Computed properties of Cs2Ag2TiSe4 (C222)

Cs2Ag2TiSe4 was built from K2Ag2TiSe4 (C222; itself a constructed crystal) by replacing K by Cs.

How was it computed?
The geometry is from r2SCAN (our DFT code, 500 eV cutoff) under symmetry constraints. Single-point runs followed with the hybrid HSE06 (our DFT code) and the hybrid DD-r2SCANH+SOC (our DFT code). Values from PBEsol (our DFT code) follow a separate relaxation.

Computing times, on virtual CPUs of a shared AMD EPYC server
Method | k-points | One run
r2SCAN (our DFT code) | 4×4×4 | 62 s on 1 CPU
PBEsol (our DFT code) | 4×4×4 | 34 s on 1 CPU
r2SCAN+rVV10 (our DFT code) | 4×4×4 | 48 s on 1 CPU
rMS-RPBEl (VASP) | 4×4×4 | not given
HSE06 (our DFT code) | 3×3×3 | 74 s on 2 CPUs
DD-r2SCANH+SOC (our DFT code) | 3×3×2 | 5.3 min on 6 CPUs
One run is the wall time to compute the 9-atom cell from scratch, at fixed geometry with those k-points, plus any analysis of its bands, orbitals and charges, which differs between methods. One run of DD-r2SCANH+SOC (our DFT code) leaves out the run for its permittivity. Semilocal runs correct the energies, forces and stresses of HSE06 (our DFT code) for a coarse k-mesh, and a single run's time leaves them out.

DD-r2SCANH is a dielectric-dependent global hybrid on r2SCAN, whose share of exact exchange is 1/ε∞. By the cell's electronic permittivity in r2SCAN, 1/ε∞ is 20.3%. The HSE06 k-mesh is coarse, which can put its gap about 0.05 eV off.

Where are the atoms?
The crystal is orthorhombic (C222). Its primitive cell in extended XYZ format, in Å:
9
Lattice="3.1366 -7.1642 0 3.1366 7.1642 0 0 0 6.2386" pbc="T T T"
Cs 1.568 3.582 1.685
Cs 1.568 -3.582 4.554
Ti 3.137 0 0
Se 4.517 -1.455 4.874
Se 1.757 1.455 4.874
Se 4.517 1.455 1.364
Se 1.757 -1.455 1.364
Ag 0 0 0
Ag 3.137 0 3.119

What is known of its stability?
At 0 K, r2SCAN finds no imaginary vibration at the zone centre.

What does the calculation predict?
Property | Method and value
Band gap (eV) | r2SCAN gives 1.62, HSE06 gives 2.16, PBEsol gives 1.31, DD-r2SCANH+SOC gives 2.71
Formation energy (eV/atom) | r2SCAN gives −1.123, PBEsol gives −0.951
Volume per atom (Å³) | r2SCAN gives 31.15, PBEsol gives 29.35
Mean static permittivity | r2SCAN gives 8.8, PBEsol gives 9.7
Bulk modulus (GPa) | PBEsol gives 25
Harmonic-mean electron mass (m_e) | r2SCAN gives 0.875, HSE06 gives 0.758, PBEsol gives 0.733

In r2SCAN the gap is indirect; the valence edge is mainly Se p and Ag d; the conduction edge is mainly Ti d.